Relaxed structures from a DFT study of the etch step (*O)3Si(OH) + HF(g) → (*O)3SiF + H2O(g) (HF replacing OH) on amorphous SiO2 with 2.1 OSiMe3 and 2.1 OH per nm²

They can include metastable forms, forms that only their symmetry keeps from distorting, and reference structures, such as a clean host or a free molecule. Many lattices were held, and may come from another functional. Learned potentials proposed many of the starting structures, and made any amorphous part.

A slab (9 C, 1 F, 37 H, 60 O and 32 Si atoms), relaxed in r2SCAN+rVV10 with the first 34 atoms held:
139
Lattice="12.0481 0 0 -0.1842 12.0409 0 0 0 27.5" pbc="T T F"
H 6.495 8.504 6
H 1.397 2.37 6.221
H 5.891 4.253 6.189
H 11.44 11.547 6.235
O 0.269 11.591 6.618
O 0.771 2.226 6.933
O 8.161 3.645 7.092
H 10.633 4.226 7.212
Si 6.606 3.958 7.436
Si 6.571 8.685 7.449
Si 0.771 0.764 7.654
O 7.192 10.182 7.743
H 2.94 4.14 7.884
Si 9.444 3.98 8.027
O 5.941 2.668 8.148
O 7.549 7.546 8.092
O 5.076 8.57 8.086
O 2.237 0.405 8.21
O 6.488 5.182 8.481
O 9.145 0.083 8.704
O 11.695 0.874 8.784
O 9.067 5.368 8.81
O 3.884 10.753 8.875
O 9.703 2.679 8.951
Si 7.654 6.183 8.968
Si 7.948 10.878 9
Si 3.326 0.06 9.347
Si 10.2 1.178 9.301
Si 4.285 9.267 9.312
O 8.806 9.659 9.647
O 2.968 8.441 9.835
O 6.863 11.426 10.101
O 5.329 9.28 10.562
O 2.308 11.819 10.685
Si 3.013 4.295 9.33
O 3.021 5.892 9.449
O 4.475 1.161 9.662
Si 5.364 2.515 9.667
O 4.382 3.745 9.992
O 1.803 3.597 10.156
O 7.312 6.45 10.525
Si 2.856 7.016 10.567
O 6.538 2.623 10.796
O 10.334 1.089 10.908
Si 9.2 9.478 11.214
O 1.413 6.778 11.269
O 10.678 10.028 11.477
O 11.741 3.248 11.57
O 4.145 7.021 11.569
Si 1.309 3.313 11.679
O 9.008 7.97 11.726
Si 7.102 11.485 11.698
O 9.048 3.168 11.776
Si 10.456 2.347 11.939
Si 4.969 8.392 11.91
Si 7.607 2.446 12.004
Si 7.669 7.078 11.965
Si 2.007 0.293 12.138
O 7.923 0.86 12.082
O 8.172 10.358 12.111
O 1.987 1.926 12.222
O 0.314 11.84 12.37
O 6.411 7.982 12.519
O 1.706 4.577 12.646
Si 1.171 6.121 12.74
O 5.84 11.26 12.686
Si 11.405 10.622 12.794
O 3.967 9.238 12.854
O 7.972 5.985 13.095
O 11.704 6.147 13.318
O 0.24 9.379 13.327
O 2.754 11.614 13.262
O 10.706 1.826 13.439
O 7.109 2.809 13.503
O 1.946 7.193 13.704
O 10.307 11.247 13.839
Si 3.35 10.263 13.946
Si 1.139 8.476 14.337
Si 5.906 11.291 14.326
H 7.95 10.335 14.352
Si 10.269 0.702 14.514
Si 8.335 6.15 14.687
O 6.149 0.765 14.825
Si 7.327 1.87 14.832
O 9.712 7.017 14.79
O 8.713 1.028 14.861
Si 11.249 6.539 14.857
O 2.267 9.497 14.88
O 7.143 10.367 14.887
O 4.556 10.674 14.931
H 4.18 3.396 14.992
H 5.206 4.841 15.086
H 6.829 7.759 15.164
O 8.677 4.743 15.355
O 0.094 7.824 15.376
O 7.131 6.899 15.475
C 4.633 4.12 15.678
H 8.021 4.137 15.744
O 11.154 0.778 15.839
O 11.548 5.308 15.821
O 7.116 2.784 16.14
H 3.823 4.677 16.16
H 10.791 9.712 16.16
H 7.353 10.934 16.506
H 1.5 11.214 16.571
H 0.536 2.674 16.733
H 1.902 3.777 16.907
H 4.53 1.138 16.986
Si 5.721 3.305 16.951
C 10.498 10.245 17.066
H 9.407 10.312 17.099
Si 11.271 11.928 17.225
F 7.305 11.394 17.328
H 1.736 0.736 17.398
C 0.95 3.474 17.352
Si 11.812 4.9 17.408
C 1.07 11.796 17.391
C 4.92 1.829 17.738
H 9.731 3.587 17.666
H 6.76 5.415 17.701
H 1.481 6.632 17.871
H 10.803 9.624 17.915
H 9.485 5.271 18.132
C 10.189 4.435 18.183
C 6.338 4.533 18.194
H 11.909 7.239 18.223
H 1.158 3.067 18.347
C 0.508 6.36 18.292
H 1.337 11.287 18.323
H 5.635 1.276 18.354
H 4.086 2.139 18.375
H 9.601 0.895 18.486
C 10.676 0.779 18.655
H 11.108 1.768 18.818
H 7.11 4.095 18.833
H 5.522 4.874 18.838
H 10.316 4.165 19.236
H 0.652 6.133 19.354
H 10.805 0.198 19.574

A slab (9 C, 1 F, 37 H, 60 O and 32 Si atoms), relaxed in r2SCAN+rVV10 with the first 34 atoms held:
139
Lattice="12.0481 0 0 -0.1842 12.0409 0 0 0 27.5" pbc="T T F"
H 6.495 8.504 6
H 1.397 2.37 6.221
H 5.891 4.253 6.189
H 11.44 11.547 6.235
O 0.269 11.591 6.618
O 0.771 2.226 6.933
O 8.161 3.645 7.092
H 10.633 4.226 7.212
Si 6.606 3.958 7.436
Si 6.571 8.685 7.449
Si 0.771 0.764 7.654
O 7.192 10.182 7.743
H 2.94 4.14 7.884
Si 9.444 3.98 8.027
O 5.941 2.668 8.148
O 7.549 7.546 8.092
O 5.076 8.57 8.086
O 2.237 0.405 8.21
O 6.488 5.182 8.481
O 9.145 0.083 8.704
O 11.695 0.874 8.784
O 9.067 5.368 8.81
O 3.884 10.753 8.875
O 9.703 2.679 8.951
Si 7.654 6.183 8.968
Si 7.948 10.878 9
Si 3.326 0.06 9.347
Si 10.2 1.178 9.301
Si 4.285 9.267 9.312
O 8.806 9.659 9.647
O 2.968 8.441 9.835
O 6.863 11.426 10.101
O 5.329 9.28 10.562
O 2.308 11.819 10.685
Si 2.999 4.303 9.328
O 3.004 5.9 9.444
O 4.472 1.165 9.663
Si 5.352 2.526 9.658
O 4.367 3.751 9.986
O 1.792 3.612 10.163
O 7.334 6.455 10.528
Si 2.859 7.018 10.571
O 6.54 2.674 10.758
O 10.343 1.078 10.908
Si 9.239 9.491 11.194
O 1.422 6.789 11.286
O 10.717 10.043 11.445
O 11.754 3.237 11.589
O 4.162 7.013 11.556
O 9.067 3.182 11.704
Si 1.32 3.319 11.69
O 9.019 7.997 11.743
Si 7.06 11.493 11.727
Si 10.455 2.349 11.925
Si 7.616 2.486 11.95
Si 4.973 8.393 11.907
O 7.875 0.894 12.04
Si 7.692 7.08 11.963
Si 2.043 0.303 12.148
O 8.221 10.396 12.084
O 2.017 1.939 12.224
O 0.346 11.858 12.397
O 6.418 7.964 12.52
O 1.702 4.587 12.661
Si 1.173 6.134 12.757
O 3.951 9.223 12.83
Si 11.426 10.637 12.778
O 5.946 11.152 12.83
O 8.015 5.991 13.095
O 11.704 6.176 13.335
O 0.234 9.378 13.315
O 2.81 11.636 13.255
O 10.65 1.837 13.438
O 7.166 2.928 13.44
H 7.839 9.997 13.57
O 1.948 7.2 13.727
O 10.299 11.25 13.801
Si 3.405 10.277 13.933
Si 1.153 8.505 14.335
O 7.346 10.015 14.444
Si 10.179 0.692 14.471
O 6.029 0.878 14.538
Si 6.014 11.288 14.601
Si 7.247 1.901 14.714
H 4.187 3.287 14.717
Si 8.347 6.161 14.692
O 8.606 0.987 14.773
H 5.163 4.76 14.802
O 9.721 7.029 14.834
H 6.566 7.503 14.837
O 2.277 9.535 14.849
Si 11.268 6.573 14.88
O 4.596 10.595 14.945
H 7.942 9.959 15.21
C 4.574 4.053 15.396
O 8.675 4.781 15.424
O 7.122 6.959 15.405
O 0.096 7.874 15.388
H 8.002 4.137 15.715
O 10.996 0.76 15.847
H 3.719 4.605 15.8
O 11.589 5.34 15.835
O 7.053 2.784 16.057
H 10.117 9.762 16.071
F 6.583 11.298 16.16
H 1.033 10.814 16.612
H 0.392 2.569 16.667
H 1.86 3.549 16.734
H 4.451 1.129 16.819
Si 5.605 3.316 16.762
H 8.779 10.656 16.884
C 9.827 10.338 16.956
C 0.917 3.335 17.245
Si 10.905 11.845 17.211
Si 11.92 4.865 17.387
C 0.641 11.398 17.449
H 1.441 0.258 17.539
H 6.576 5.464 17.507
C 4.774 1.863 17.563
H 1.746 6.457 17.719
H 9.755 3.731 17.751
H 9.892 9.661 17.814
C 6.115 4.601 17.998
H 3.891 2.188 18.124
H 1.156 2.917 18.229
C 0.81 6.231 18.24
H 5.448 1.354 18.258
C 10.312 4.525 18.257
H 9.677 5.416 18.263
H 0.227 7.155 18.278
H 0.782 10.805 18.357
H 9.397 1.101 18.454
C 10.429 0.787 18.642
H 5.244 4.964 18.552
H 6.828 4.196 18.722
H 11.025 1.684 18.823
H 10.478 4.221 19.295
H 1.06 5.948 19.268
H 10.434 0.187 19.558

A slab (9 C, 1 F, 37 H, 60 O and 32 Si atoms), relaxed in r2SCAN+rVV10 with the first 34 atoms held:
139
Lattice="12.0481 0 0 -0.1842 12.0409 0 0 0 27.5" pbc="T T F"
H 6.495 8.504 6
H 1.397 2.37 6.221
H 5.891 4.253 6.189
H 11.44 11.547 6.235
O 0.269 11.591 6.618
O 0.771 2.226 6.933
O 8.161 3.645 7.092
H 10.633 4.226 7.212
Si 6.606 3.958 7.436
Si 6.571 8.685 7.449
Si 0.771 0.764 7.654
O 7.192 10.182 7.743
H 2.94 4.14 7.884
Si 9.444 3.98 8.027
O 5.941 2.668 8.148
O 7.549 7.546 8.092
O 5.076 8.57 8.086
O 2.237 0.405 8.21
O 6.488 5.182 8.481
O 9.145 0.083 8.704
O 11.695 0.874 8.784
O 9.067 5.368 8.81
O 3.884 10.753 8.875
O 9.703 2.679 8.951
Si 7.654 6.183 8.968
Si 7.948 10.878 9
Si 3.326 0.06 9.347
Si 10.2 1.178 9.301
Si 4.285 9.267 9.312
O 8.806 9.659 9.647
O 2.968 8.441 9.835
O 6.863 11.426 10.101
O 5.329 9.28 10.562
O 2.308 11.819 10.685
Si 3 4.303 9.328
O 3.005 5.9 9.445
O 4.472 1.165 9.663
Si 5.352 2.526 9.658
O 4.367 3.751 9.986
O 1.792 3.613 10.163
O 7.333 6.455 10.527
Si 2.86 7.018 10.571
O 6.54 2.674 10.757
O 10.342 1.078 10.908
Si 9.239 9.491 11.194
O 1.422 6.79 11.287
O 10.717 10.044 11.444
O 11.754 3.237 11.589
O 4.162 7.013 11.557
O 9.067 3.182 11.704
Si 1.32 3.32 11.69
O 9.019 7.997 11.743
Si 7.06 11.492 11.727
Si 10.455 2.349 11.924
Si 7.616 2.485 11.949
Si 4.973 8.393 11.907
O 7.875 0.893 12.039
Si 7.691 7.08 11.963
Si 2.044 0.304 12.148
O 8.222 10.396 12.084
O 2.018 1.94 12.224
O 0.346 11.861 12.396
O 6.417 7.964 12.52
O 1.7 4.587 12.662
Si 1.172 6.135 12.757
O 3.95 9.223 12.83
Si 11.427 10.638 12.776
O 5.947 11.15 12.831
O 8.012 5.99 13.094
O 11.702 6.179 13.332
O 0.238 9.38 13.311
O 2.81 11.636 13.256
O 10.65 1.838 13.438
O 7.164 2.927 13.439
H 7.838 9.992 13.571
O 1.946 7.199 13.729
O 10.301 11.25 13.801
Si 3.405 10.277 13.933
Si 1.152 8.507 14.335
O 7.345 10.01 14.445
Si 10.179 0.692 14.471
O 6.029 0.877 14.537
Si 6.014 11.287 14.602
Si 7.247 1.899 14.712
H 4.204 3.346 14.706
Si 8.345 6.158 14.692
O 8.606 0.985 14.772
H 5.186 4.814 14.843
O 9.717 7.03 14.833
H 6.561 7.495 14.841
Si 11.265 6.576 14.876
O 2.278 9.534 14.85
O 4.596 10.594 14.946
H 7.941 9.961 15.211
C 4.59 4.091 15.41
O 8.677 4.777 15.421
O 7.119 6.952 15.407
O 0.092 7.878 15.385
H 8.004 4.134 15.713
O 10.996 0.763 15.846
H 3.733 4.634 15.824
O 11.588 5.343 15.831
O 7.052 2.783 16.055
H 10.123 9.766 16.081
F 6.585 11.298 16.158
H 1.04 10.829 16.612
H 0.408 2.577 16.666
H 1.868 3.567 16.732
H 4.404 1.151 16.766
Si 5.605 3.312 16.764
H 8.784 10.657 16.895
C 9.834 10.344 16.965
C 0.926 3.347 17.244
Si 10.91 11.853 17.214
Si 11.921 4.872 17.384
H 1.445 0.27 17.544
C 4.753 1.852 17.528
C 0.646 11.41 17.45
H 6.59 5.436 17.556
H 9.759 3.735 17.742
H 1.736 6.478 17.71
H 9.903 9.669 17.825
C 6.124 4.566 18.029
H 3.886 2.179 18.111
H 5.424 1.306 18.198
H 1.168 2.933 18.228
C 0.804 6.244 18.235
C 10.314 4.527 18.252
H 9.678 5.418 18.261
H 0.213 7.163 18.276
H 9.411 1.125 18.449
H 0.787 10.814 18.357
C 10.438 0.8 18.642
H 5.256 4.922 18.593
H 6.836 4.14 18.742
H 11.042 1.691 18.827
H 10.478 4.219 19.289
H 1.06 5.964 19.262
H 10.432 0.201 19.558

A slab (9 C, 1 F, 37 H, 60 O and 32 Si atoms), relaxed in r2SCAN+rVV10 with the first 34 atoms held:
139
Lattice="12.0481 0 0 -0.1842 12.0409 0 0 0 27.5" pbc="T T F"
H 6.495 8.504 6
H 1.397 2.37 6.221
H 5.891 4.253 6.189
H 11.44 11.547 6.235
O 0.269 11.591 6.618
O 0.771 2.226 6.933
O 8.161 3.645 7.092
H 10.633 4.226 7.212
Si 6.606 3.958 7.436
Si 6.571 8.685 7.449
Si 0.771 0.764 7.654
O 7.192 10.182 7.743
H 2.94 4.14 7.884
Si 9.444 3.98 8.027
O 5.941 2.668 8.148
O 7.549 7.546 8.092
O 5.076 8.57 8.086
O 2.237 0.405 8.21
O 6.488 5.182 8.481
O 9.145 0.083 8.704
O 11.695 0.874 8.784
O 9.067 5.368 8.81
O 3.884 10.753 8.875
O 9.703 2.679 8.951
Si 7.654 6.183 8.968
Si 7.948 10.878 9
Si 3.326 0.06 9.347
Si 10.2 1.178 9.301
Si 4.285 9.267 9.312
O 8.806 9.659 9.647
O 2.968 8.441 9.835
O 6.863 11.426 10.101
O 5.329 9.28 10.562
O 2.308 11.819 10.685
Si 3.011 4.294 9.329
O 3.016 5.891 9.454
O 4.471 1.161 9.66
Si 5.361 2.515 9.663
O 4.378 3.744 9.99
O 1.798 3.599 10.154
O 7.303 6.467 10.514
Si 2.858 7.019 10.568
O 6.536 2.62 10.783
O 10.341 1.097 10.907
Si 9.184 9.475 11.22
O 1.414 6.792 11.273
O 10.665 10.023 11.484
O 11.732 3.271 11.567
O 4.139 7.025 11.577
Si 1.299 3.316 11.674
O 9.012 7.962 11.737
Si 7.108 11.495 11.704
O 9.037 3.173 11.759
Si 10.447 2.363 11.931
Si 4.985 8.385 11.915
Si 7.597 2.453 11.996
Si 7.678 7.061 11.964
Si 1.996 0.294 12.13
O 7.935 0.872 12.077
O 8.151 10.349 12.101
O 1.972 1.927 12.22
O 0.306 11.836 12.349
O 6.416 7.944 12.529
O 1.705 4.579 12.644
Si 1.175 6.122 12.734
O 5.838 11.32 12.704
Si 11.391 10.631 12.791
O 3.998 9.241 12.873
O 8.011 5.894 13.007
O 11.702 6.144 13.31
O 0.23 9.39 13.34
O 2.737 11.606 13.254
O 10.721 1.835 13.427
O 7.055 2.834 13.473
O 1.927 7.192 13.721
O 10.318 11.266 13.844
Si 3.352 10.268 13.943
Si 1.127 8.485 14.339
Si 5.871 11.403 14.335
Si 10.241 0.718 14.488
Si 8.526 5.692 14.534
O 9.199 4.21 14.596
O 8.7 1.081 14.846
Si 7.339 1.978 14.846
O 6.155 0.85 14.872
Si 11.279 6.504 14.857
O 9.695 6.805 14.876
O 2.271 9.491 14.881
F 7.091 10.528 14.866
O 4.539 10.734 14.931
H 9.96 4.124 15.184
H 5.142 4.886 15.244
H 4.077 3.465 15.309
O 0.059 7.827 15.376
O 7.326 5.89 15.579
O 11.113 0.812 15.838
O 11.643 5.249 15.799
C 4.626 4.196 15.914
H 7.25 6.791 15.981
H 7.02 9.002 16.074
O 7.159 2.846 16.172
H 10.46 9.723 16.216
H 3.892 4.775 16.485
O 7.384 8.322 16.656
H 8.331 8.516 16.655
H 9.011 10.633 16.7
H 1.208 10.995 16.687
H 0.547 2.603 16.8
H 1.946 3.662 16.988
C 10.037 10.373 16.987
H 4.65 1.172 17.078
Si 5.836 3.359 17.057
Si 11.033 11.935 17.224
C 0.971 3.405 17.411
Si 11.894 4.878 17.408
C 0.777 11.558 17.52
H 1.548 0.431 17.643
H 9.707 3.693 17.591
C 5.025 1.867 17.834
H 1.57 6.615 17.793
H 9.993 9.815 17.929
H 6.912 5.379 18.013
H 9.562 5.39 18.043
C 10.212 4.511 18.116
H -0.03 7.215 18.232
C 0.621 6.337 18.261
H 9.441 1.15 18.396
H 4.175 2.184 18.448
H 1.135 3.018 18.421
C 6.472 4.463 18.409
H 0.905 10.955 18.425
H 5.716 1.322 18.485
C 10.475 0.869 18.622
H 11.034 1.787 18.818
H 7.235 3.942 18.997
H 5.66 4.737 19.091
H 10.267 4.234 19.174
H 0.822 6.103 19.312
H 10.468 0.278 19.543

A slab (9 C, 1 F, 37 H, 60 O and 32 Si atoms), relaxed in r2SCAN+rVV10 with the first 34 atoms held:
139
Lattice="12.0481 0 0 -0.1842 12.0409 0 0 0 27.5" pbc="T T F"
H 6.495 8.504 6
H 1.397 2.37 6.221
H 5.891 4.253 6.189
H 11.44 11.547 6.235
O 0.269 11.591 6.618
O 0.771 2.226 6.933
O 8.161 3.645 7.092
H 10.633 4.226 7.212
Si 6.606 3.958 7.436
Si 6.571 8.685 7.449
Si 0.771 0.764 7.654
O 7.192 10.182 7.743
H 2.94 4.14 7.884
Si 9.444 3.98 8.027
O 5.941 2.668 8.148
O 7.549 7.546 8.092
O 5.076 8.57 8.086
O 2.237 0.405 8.21
O 6.488 5.182 8.481
O 9.145 0.083 8.704
O 11.695 0.874 8.784
O 9.067 5.368 8.81
O 3.884 10.753 8.875
O 9.703 2.679 8.951
Si 7.654 6.183 8.968
Si 7.948 10.878 9
Si 3.326 0.06 9.347
Si 10.2 1.178 9.301
Si 4.285 9.267 9.312
O 8.806 9.659 9.647
O 2.968 8.441 9.835
O 6.863 11.426 10.101
O 5.329 9.28 10.562
O 2.308 11.819 10.685
Si 3.017 4.3 9.329
O 3.025 5.896 9.445
O 4.474 1.162 9.662
Si 5.364 2.516 9.668
O 4.385 3.747 9.991
O 1.807 3.606 10.159
O 7.327 6.429 10.536
Si 2.853 7.017 10.567
O 6.533 2.618 10.806
O 10.33 1.088 10.908
Si 9.21 9.477 11.209
O 1.403 6.775 11.255
O 11.734 3.255 11.548
O 10.691 10.024 11.469
O 4.138 7.02 11.571
Si 1.302 3.32 11.675
O 9.01 7.969 11.725
Si 7.107 11.48 11.697
O 9.043 3.169 11.784
Si 10.457 2.352 11.929
Si 4.95 8.397 11.913
Si 7.606 2.438 12.01
Si 7.657 7.096 11.964
Si 2.021 0.296 12.144
O 7.928 0.856 12.09
O 8.194 10.368 12.103
O 1.978 1.932 12.219
O 0.329 11.833 12.377
O 6.41 8.015 12.487
O 1.674 4.584 12.652
Si 1.152 6.135 12.732
O 5.852 11.256 12.688
O 3.925 9.281 12.792
Si 11.413 10.619 12.788
O 7.938 6.05 13.159
O 11.681 6.179 13.311
O 0.227 9.373 13.341
O 2.773 11.642 13.28
O 10.724 1.837 13.43
O 7.122 2.795 13.522
O 1.932 7.202 13.688
O 10.308 11.254 13.826
Si 3.366 10.268 13.94
Si 1.153 8.484 14.339
H 8.03 10.379 14.331
Si 5.961 11.22 14.329
Si 10.299 0.709 14.501
Si 8.265 6.397 14.725
Si 7.344 1.849 14.842
Si 11.237 6.58 14.849
O 9.717 7.115 14.807
F 4.661 7.225 14.818
O 7.199 10.268 14.817
O 6.23 0.688 14.86
O 8.76 1.055 14.897
O 2.27 9.517 14.872
O 4.595 10.628 14.92
H 5.587 7.266 15.05
H 7.25 8.41 15.155
O 7.16 7.452 15.324
O 0.114 7.829 15.393
O 8.345 5.096 15.64
H 7.73 4.347 15.694
O 11.21 0.772 15.816
O 11.456 5.319 15.798
O 7.097 2.781 16.13
H 4.042 1.933 16.18
H 10.603 9.688 16.2
H 4.922 4.959 16.257
H 0.641 2.69 16.562
H 1.962 3.861 16.68
H 1.363 10.909 16.679
H 9.167 10.522 16.82
C 10.227 10.32 17.01
C 4.543 1.808 17.145
H 4.848 0.762 17.226
C 1.052 3.501 17.171
C 5.37 4.746 17.233
Si 11.196 11.899 17.204
Si 11.876 4.888 17.343
H 1.711 0.483 17.375
Si 5.96 2.991 17.36
H 6.177 5.466 17.391
C 0.963 11.588 17.437
H 9.814 3.574 17.654
H 1.512 6.675 17.683
H 3.802 2.004 17.928
H 10.283 9.732 17.932
H 4.601 4.94 17.989
H 1.34 3.087 18.143
C 10.31 4.378 18.204
H 9.613 5.221 18.244
C 0.611 6.341 18.206
H -0.072 7.193 18.263
H 9.658 1.144 18.439
H 1.161 11.142 18.417
C 10.69 0.835 18.628
H 11.277 1.737 18.819
H 7.193 1.642 19.032
C 6.85 2.679 18.959
H 7.722 3.331 19.062
H 10.493 4.035 19.227
H 0.896 6.07 19.228
H 10.696 0.231 19.541
H 6.188 2.867 19.811

A slab (9 C, 1 F, 37 H, 60 O and 32 Si atoms), relaxed in r2SCAN+rVV10 with the first 34 atoms held:
139
Lattice="12.0481 0 0 -0.1842 12.0409 0 0 0 27.5" pbc="T T F"
H 6.495 8.504 6
H 1.397 2.37 6.221
H 5.891 4.253 6.189
H 11.44 11.547 6.235
O 0.269 11.591 6.618
O 0.771 2.226 6.933
O 8.161 3.645 7.092
H 10.633 4.226 7.212
Si 6.606 3.958 7.436
Si 6.571 8.685 7.449
Si 0.771 0.764 7.654
O 7.192 10.182 7.743
H 2.94 4.14 7.884
Si 9.444 3.98 8.027
O 5.941 2.668 8.148
O 7.549 7.546 8.092
O 5.076 8.57 8.086
O 2.237 0.405 8.21
O 6.488 5.182 8.481
O 9.145 0.083 8.704
O 11.695 0.874 8.784
O 9.067 5.368 8.81
O 3.884 10.753 8.875
O 9.703 2.679 8.951
Si 7.654 6.183 8.968
Si 7.948 10.878 9
Si 3.326 0.06 9.347
Si 10.2 1.178 9.301
Si 4.285 9.267 9.312
O 8.806 9.659 9.647
O 2.968 8.441 9.835
O 6.863 11.426 10.101
O 5.329 9.28 10.562
O 2.308 11.819 10.685
Si 3.013 4.296 9.331
O 3.014 5.893 9.452
O 4.475 1.162 9.662
Si 5.365 2.516 9.669
O 4.384 3.747 9.991
O 1.805 3.598 10.161
O 7.324 6.429 10.535
Si 2.853 7.017 10.57
O 6.535 2.621 10.808
O 10.335 1.087 10.907
Si 9.207 9.474 11.209
O 1.411 6.785 11.276
O 10.693 10.012 11.462
O 11.738 3.251 11.567
O 4.144 7.019 11.568
Si 1.306 3.315 11.681
O 9.01 7.965 11.722
Si 7.105 11.477 11.7
O 9.047 3.163 11.79
Si 10.458 2.343 11.938
Si 4.962 8.396 11.907
Si 7.607 2.435 12.013
Si 7.663 7.085 11.967
Si 2.016 0.293 12.141
O 7.93 0.853 12.082
O 8.188 10.36 12.101
O 1.982 1.927 12.224
O 0.326 11.829 12.37
O 6.41 7.997 12.498
O 1.693 4.58 12.652
Si 1.166 6.128 12.748
O 5.848 11.257 12.692
O 3.951 9.242 12.838
Si 11.418 10.606 12.779
O 7.947 6.035 13.154
O 11.698 6.17 13.324
O 0.253 9.364 13.315
O 2.771 11.624 13.266
O 10.721 1.816 13.435
O 7.121 2.786 13.525
O 1.95 7.189 13.717
O 10.312 11.229 13.817
Si 3.363 10.267 13.946
Si 1.152 8.481 14.342
Si 5.951 11.226 14.338
H 8.019 10.361 14.402
Si 10.293 0.68 14.498
Si 8.28 6.353 14.726
Si 7.347 1.838 14.847
O 9.725 7.089 14.797
O 7.157 10.243 14.828
O 6.213 0.695 14.864
O 8.746 1.012 14.873
Si 11.247 6.57 14.863
O 2.272 9.51 14.879
O 4.58 10.639 14.929
H 7.096 8.293 15.079
O 7.158 7.363 15.361
O 0.105 7.842 15.39
H 4.307 3.933 15.472
O 8.404 5.05 15.626
H 7.809 4.287 15.719
O 11.189 0.731 15.82
O 11.502 5.323 15.818
H 5.383 5.249 15.986
O 7.144 2.762 16.146
H 10.507 9.671 16.222
C 4.81 4.384 16.334
H 4.4 1.205 16.75
H 0.433 2.609 16.674
H 1.869 3.637 16.664
H 9.047 10.511 16.781
H 1.254 10.911 16.792
H 6.709 7.178 16.919
H 4.042 4.769 17.013
C 10.099 10.309 17.012
Si 5.882 3.148 17.217
C 0.954 3.402 17.217
Si 11.069 11.882 17.238
Si 11.933 4.913 17.372
H 1.572 0.43 17.612
C 4.922 1.609 17.62
H 1.758 6.533 17.564
C 0.814 11.541 17.57
H 9.767 3.82 17.824
F 6.452 7.018 17.819
H 10.113 9.725 17.938
H 5.561 0.819 18.026
C 0.851 6.31 18.134
H 1.249 3.012 18.197
H 0.263 7.231 18.191
H 9.455 1.16 18.299
C 10.362 4.598 18.31
H 9.745 5.501 18.34
H 4.17 1.846 18.382
H 7.257 4.766 18.467
H 0.946 11.023 18.525
C 10.474 0.869 18.577
C 6.702 3.858 18.714
H 11.04 1.783 18.771
H 7.386 3.141 19.177
H 1.157 6.046 19.152
H 10.554 4.289 19.342
H 10.414 0.304 19.512
H 5.948 4.136 19.458

A slab (9 C, 1 F, 37 H, 60 O and 32 Si atoms), relaxed in r2SCAN+rVV10 with the first 34 atoms held:
139
Lattice="12.0481 0 0 -0.1842 12.0409 0 0 0 27.5" pbc="T T F"
H 6.495 8.504 6
H 1.397 2.37 6.221
H 5.891 4.253 6.189
H 11.44 11.547 6.235
O 0.269 11.591 6.618
O 0.771 2.226 6.933
O 8.161 3.645 7.092
H 10.633 4.226 7.212
Si 6.606 3.958 7.436
Si 6.571 8.685 7.449
Si 0.771 0.764 7.654
O 7.192 10.182 7.743
H 2.94 4.14 7.884
Si 9.444 3.98 8.027
O 5.941 2.668 8.148
O 7.549 7.546 8.092
O 5.076 8.57 8.086
O 2.237 0.405 8.21
O 6.488 5.182 8.481
O 9.145 0.083 8.704
O 11.695 0.874 8.784
O 9.067 5.368 8.81
O 3.884 10.753 8.875
O 9.703 2.679 8.951
Si 7.654 6.183 8.968
Si 7.948 10.878 9
Si 3.326 0.06 9.347
Si 10.2 1.178 9.301
Si 4.285 9.267 9.312
O 8.806 9.659 9.647
O 2.968 8.441 9.835
O 6.863 11.426 10.101
O 5.329 9.28 10.562
O 2.308 11.819 10.685
Si 3.011 4.291 9.331
O 3.007 5.889 9.451
O 4.476 1.162 9.662
Si 5.37 2.516 9.676
O 4.384 3.747 9.991
O 1.803 3.588 10.159
O 7.313 6.436 10.53
Si 2.855 7.015 10.568
O 6.529 2.625 10.828
O 10.332 1.086 10.908
Si 9.213 9.476 11.207
O 1.416 6.784 11.28
O 10.705 9.995 11.461
O 11.733 3.247 11.572
O 4.149 7.016 11.562
Si 1.302 3.305 11.679
O 9.007 7.966 11.716
Si 7.105 11.474 11.7
O 9.042 3.155 11.812
Si 10.454 2.336 11.946
Si 4.956 8.398 11.905
Si 7.596 2.433 12.046
Si 7.653 7.1 11.954
Si 2.019 0.284 12.145
O 7.918 0.85 12.09
O 8.201 10.367 12.098
O 1.975 1.917 12.226
O 0.335 11.803 12.376
O 6.405 8.009 12.5
O 1.702 4.57 12.646
Si 1.181 6.117 12.747
O 5.847 11.228 12.684
O 3.932 9.235 12.83
Si 11.424 10.584 12.784
O 7.93 6.05 13.141
O 11.714 6.149 13.331
O 0.246 9.335 13.329
O 2.776 11.622 13.272
O 10.735 1.798 13.438
O 7.125 2.776 13.562
O 1.965 7.173 13.72
O 10.32 11.209 13.82
Si 3.365 10.261 13.946
Si 1.163 8.462 14.348
Si 5.957 11.216 14.33
H 8.035 10.382 14.427
Si 10.299 0.662 14.5
Si 8.282 6.385 14.692
O 6.217 0.684 14.84
O 9.735 7.103 14.767
O 7.164 10.231 14.822
O 8.755 0.983 14.869
Si 7.362 1.829 14.887
Si 11.248 6.56 14.856
O 2.275 9.501 14.881
O 4.59 10.617 14.924
H 4.447 3.73 15.072
H 7.132 8.339 15.09
O 7.209 7.412 15.389
O 0.129 7.803 15.403
O 8.249 4.979 15.462
H 5.478 5.11 15.482
O 11.198 0.709 15.824
O 11.409 5.303 15.823
C 4.865 4.309 15.903
H 10.439 9.651 16.169
O 7.172 2.615 16.261
H 4.028 4.778 16.433
H 8.563 4.92 16.37
H 0.477 2.595 16.618
H 1.847 3.711 16.65
H 4.393 1.233 16.811
H 9.011 10.523 16.758
H 1.249 10.862 16.76
H 7.656 7.389 16.965
C 10.058 10.285 16.975
Si 5.843 3.234 17.066
C 0.941 3.407 17.184
Si 11.063 11.832 17.224
Si 11.827 4.843 17.365
C 4.789 1.812 17.65
C 0.802 11.46 17.559
H 1.57 0.34 17.652
H 9.7 3.6 17.678
H 1.515 6.578 17.718
F 8.086 7.188 17.793
H 10.058 9.68 17.888
H 3.939 2.186 18.23
H 1.247 3.013 18.159
C 10.232 4.396 18.213
H 7.01 5.109 18.237
C 0.601 6.267 18.232
H 5.354 1.128 18.291
H 9.481 1.118 18.335
H 9.583 5.277 18.283
H -0.06 7.137 18.288
C 6.498 4.185 18.519
H 0.914 10.898 18.492
C 10.496 0.8 18.592
H 11.086 1.695 18.803
H 7.197 3.574 19.099
H 10.392 4.04 19.235
H 5.676 4.465 19.185
H 0.871 5.987 19.255
H 10.438 0.213 19.514
